Relaxed point defects in YRh3O6 (C2/m)

Each is one defect in a periodic cell, named by the atoms that it adds and removes. Nearby atoms may have rearranged, and its site needn't be the most stable one. Unless it was free, the lattice is the bulk crystal's, which may come from another functional.

Sr in place of one Y atom (O48Rh24SrY7, charge -1), loosely relaxed in r2SCAN:
80
Lattice="10.6727 0 0.001 -3.5271 0 10.0907 3.5728 -9.212 5.0459" pbc="T T T"
O 3.545 -1.492 1.408
O 8.901 -1.498 1.471
Rh 4.449 -3.064 2.432
Rh 9.795 -3.053 2.506
Rh 7.128 -1.552 2.501
Rh 1.782 -1.543 2.463
Rh 4.457 -0.01 2.496
O 2.67 -6.154 3.414
O 5.353 -4.608 3.402
O 2.671 -3.061 3.415
O 10.668 -4.607 3.524
O 5.348 -1.549 3.518
O 2.685 -0.054 3.545
O 8.024 -6.115 3.555
O 8.024 -3.099 3.554
O 0.035 -1.524 3.556
O 7.979 -0.012 3.565
Y 6.201 -9.171 5.037
Sr 3.574 -4.608 5.043
Y 8.91 -4.607 5.043
Y 0.945 -0.043 5.049
Y 6.201 -0.045 5.037
Y 11.619 -9.17 5.051
O 4.462 -9.161 6.542
O 9.841 -9.204 6.522
O 7.111 -7.691 6.532
O 9.796 -6.115 6.532
O 9.795 -3.099 6.532
O 7.113 -1.524 6.53
O 4.461 -0.055 6.541
O -0.832 -0.012 6.521
O 12.472 -7.666 6.568
O 7.152 -4.608 6.562
O 1.799 -1.547 6.567
O 4.477 -6.154 6.672
O 1.794 -4.607 6.683
O 4.477 -3.06 6.671
Rh 2.69 -9.205 7.591
Rh 5.364 -7.674 7.624
Rh 10.692 -7.663 7.585
Rh 8.026 -6.162 7.581
Rh 0.014 -4.606 7.618
Rh 5.364 -4.607 7.639
Rh 8.025 -3.053 7.581
Rh 0.02 -1.552 7.584
Rh 5.366 -1.541 7.623
Rh 2.69 -0.009 7.59
Rh 2.698 -6.151 7.653
Rh 2.697 -3.062 7.652
O 8.919 -7.717 8.616
O 8.877 -4.607 8.61
O -1.753 -1.498 8.615
O 3.601 -7.722 8.679
O 6.285 -6.152 8.657
O 0.892 -6.138 8.659
O 3.592 -4.606 8.683
O 0.893 -3.076 8.66
O 6.285 -3.062 8.658
O 3.602 -1.491 8.678
Y 1.81 -4.607 10.088
Y 7.146 -4.607 10.089
O 10.691 -7.723 11.5
O 8.008 -6.152 11.52
O 2.727 -6.139 11.516
O 0.028 -4.609 11.493
O 2.728 -3.076 11.516
O 8.007 -3.063 11.519
O 5.372 -7.716 11.562
O 5.416 -4.607 11.567
Rh 0.922 -6.153 12.524
Rh 8.928 -4.606 12.538
Rh 11.602 -9.204 12.588
Rh 3.599 -7.663 12.593
Rh 8.927 -7.674 12.554
Rh 6.267 -6.162 12.596
Rh 3.606 -4.607 12.558
O 9.831 -9.16 13.637
O 1.82 -7.667 13.611
O 7.18 -7.69 13.648
O 4.452 -9.203 13.656

Sr in place of one Y atom (O48Rh24SrY7, charge +1), loosely relaxed in r2SCAN:
80
Lattice="10.6727 0 0.001 -3.5271 0 10.0907 3.5728 -9.212 5.0459" pbc="T T T"
O 3.544 -1.494 1.436
O 8.9 -1.498 1.486
Rh 4.445 -3.052 2.444
Rh 9.792 -3.048 2.517
Rh 1.78 -1.538 2.478
Rh 7.128 -1.55 2.514
Rh 4.456 -0.007 2.511
O 2.673 -6.149 3.416
O 5.347 -4.606 3.374
O 2.672 -3.062 3.415
O 10.669 -4.605 3.522
O 5.346 -1.551 3.519
O 8.019 -6.109 3.558
O 8.019 -3.102 3.558
O 0.034 -1.525 3.562
O 2.682 -0.052 3.552
O 7.98 -0.008 3.57
Y 6.208 -9.167 5.046
Y 6.207 -0.046 5.046
Y 11.612 -9.167 5.067
Sr 3.578 -4.604 5.056
Y 8.908 -4.605 5.056
Y 0.94 -0.044 5.066
O 9.838 -9.203 6.541
O 7.113 -7.686 6.549
O 7.114 -1.526 6.549
O -0.834 -0.009 6.54
O 4.464 -9.159 6.561
O 12.471 -7.661 6.594
O 9.8 -6.109 6.553
O 7.15 -4.606 6.591
O 9.8 -3.102 6.552
O 1.799 -1.55 6.592
O 4.466 -0.053 6.563
O 4.474 -6.148 6.7
O 1.802 -4.605 6.737
O 4.476 -3.061 6.7
Rh 2.69 -9.205 7.601
Rh 5.369 -7.673 7.634
Rh 10.688 -7.661 7.598
Rh 8.027 -6.164 7.597
Rh 0.01 -4.605 7.632
Rh 8.027 -3.049 7.597
Rh 0.017 -1.55 7.597
Rh 5.371 -1.538 7.637
Rh 2.69 -0.006 7.601
Rh 2.699 -6.16 7.664
Rh 5.368 -4.605 7.651
Rh 2.7 -3.051 7.665
O 8.919 -7.714 8.627
O 8.884 -4.606 8.612
O -1.752 -1.498 8.625
O 3.601 -7.717 8.674
O 0.897 -6.136 8.663
O 6.28 -6.146 8.663
O 3.589 -4.606 8.674
O 0.898 -3.074 8.664
O 6.281 -3.066 8.664
O 3.602 -1.493 8.675
Y 1.809 -4.606 10.102
Y 7.148 -4.606 10.103
O 10.69 -7.719 11.53
O 2.722 -6.138 11.536
O 8.014 -6.147 11.545
O 0.028 -4.606 11.529
O 2.721 -3.074 11.535
O 8.014 -3.066 11.544
O 5.373 -7.713 11.576
O 5.412 -4.606 11.589
Rh 0.918 -6.16 12.536
Rh 0.93 -9.206 12.602
Rh 3.602 -7.662 12.604
Rh 8.926 -7.674 12.571
Rh 6.266 -6.163 12.607
Rh 3.61 -4.605 12.567
Rh 8.925 -4.606 12.555
O 9.83 -9.16 13.646
O 1.82 -7.661 13.61
O 4.453 -9.203 13.66
O 7.179 -7.686 13.655

Sr in place of one Y atom (O48Rh24SrY7, atomic moments summing to 1 μB), loosely relaxed in r2SCAN:
80
Lattice="10.6727 0 0.001 -3.5271 0 10.0907 3.5728 -9.212 5.0459" pbc="T T T"
O 3.545 -1.496 1.414
O 8.901 -1.498 1.474
Rh 4.447 -3.057 2.432
Rh 9.793 -3.053 2.505
Rh 7.128 -1.551 2.502
Rh 1.781 -1.541 2.463
Rh 4.457 -0.012 2.497
O 2.672 -6.152 3.408
O 5.347 -4.608 3.374
O 2.672 -3.063 3.407
O 10.67 -4.607 3.519
O 5.348 -1.553 3.514
O 2.684 -0.054 3.542
O 8.021 -6.113 3.55
O 8.021 -3.102 3.55
O 0.034 -1.525 3.551
O 7.979 -0.011 3.562
Y 6.204 -9.17 5.035
Sr 3.574 -4.607 5.043
Y 8.91 -4.607 5.043
Y 6.204 -0.046 5.035
Y 11.616 -9.169 5.052
Y 0.943 -0.045 5.051
O 4.463 -9.161 6.544
O 9.84 -9.204 6.525
O 7.113 -7.691 6.536
O 9.799 -6.113 6.536
O 9.799 -3.101 6.536
O 7.114 -1.525 6.535
O 4.462 -0.054 6.544
O -0.833 -0.011 6.524
O 12.473 -7.663 6.573
O 7.15 -4.608 6.568
O 1.8 -1.552 6.572
O 4.475 -6.152 6.679
O 1.8 -4.607 6.71
O 4.475 -3.063 6.678
Rh 2.69 -9.203 7.59
Rh 5.366 -7.675 7.623
Rh 10.692 -7.663 7.585
Rh 8.026 -6.162 7.582
Rh 0.01 -4.607 7.619
Rh 5.367 -4.607 7.637
Rh 8.026 -3.054 7.582
Rh 0.02 -1.551 7.584
Rh 5.366 -1.54 7.623
Rh 2.69 -0.011 7.589
Rh 2.7 -6.158 7.653
Rh 2.7 -3.056 7.653
O 8.919 -7.717 8.613
O 8.881 -4.607 8.608
O -1.753 -1.498 8.611
O 3.601 -7.719 8.672
O 0.896 -6.138 8.656
O 6.281 -6.149 8.653
O 3.59 -4.607 8.669
O 0.896 -3.076 8.656
O 6.282 -3.065 8.652
O 3.602 -1.495 8.672
Y 1.81 -4.607 10.088
Y 7.146 -4.607 10.089
O 10.691 -7.72 11.506
O 2.723 -6.139 11.521
O 8.01 -6.15 11.525
O 0.029 -4.608 11.507
O 2.724 -3.077 11.52
O 8.011 -3.066 11.525
O 5.373 -7.716 11.565
O 5.412 -4.607 11.57
Rh 0.919 -6.159 12.524
Rh 8.926 -4.608 12.541
Rh 11.603 -9.204 12.589
Rh 3.6 -7.664 12.593
Rh 8.925 -7.675 12.555
Rh 6.266 -6.161 12.596
Rh 3.609 -4.608 12.557
O 9.83 -9.16 13.633
O 1.82 -7.663 13.605
O 7.179 -7.689 13.643
O 4.452 -9.203 13.653
